Relaxed crystal structures

LuMoO4 (P2/c), relaxed in r2SCAN+rVV10:
{"group": "P2/c", "cell": {"a": 5.02, "b": 5.327, "c": 5.207, "beta": 95.77}, "sites": [["Lu", "2e", 0, 0.2411, 0.25], ["Mo", "2f", 0.5, 0.7041, 0.25], ["O", "4g", 0.2443, 0.0806, 0.5981], ["O", "4g", 0.2592, 0.4373, 0.976]]}

LuMoO4 (P2/c), no spin, relaxed in r2SCAN+rVV10:
{"group": "P2/c", "cell": {"a": 5.016, "b": 5.37, "c": 5.172, "beta": 97.21}, "sites": [["Lu", "2e", 0, 0.2402, 0.25], ["Mo", "2f", 0.5, 0.6988, 0.25], ["O", "4g", 0.2409, 0.0833, 0.606], ["O", "4g", 0.2679, 0.4337, 0.9923]]}

LuMoO4 (P-1), no spin, relaxed in r2SCAN+rVV10:
{"group": "P-1", "cell": {"a": 5.098, "b": 5.463, "c": 5.431, "alpha": 82.09, "beta": 100.82, "gamma": 92.73}, "sites": [["Lu", "2i", 0.4682, 0.7008, 0.2012], ["Mo", "2i", -0.023, 0.1688, 0.3037], ["O", "2i", 0.1979, 0.8504, 0.4191], ["O", "2i", 0.7627, 0.9817, 0.0725], ["O", "2i", 0.283, 0.346, 0.3911], ["O", "2i", 0.7576, 0.4423, 0.1323]]}
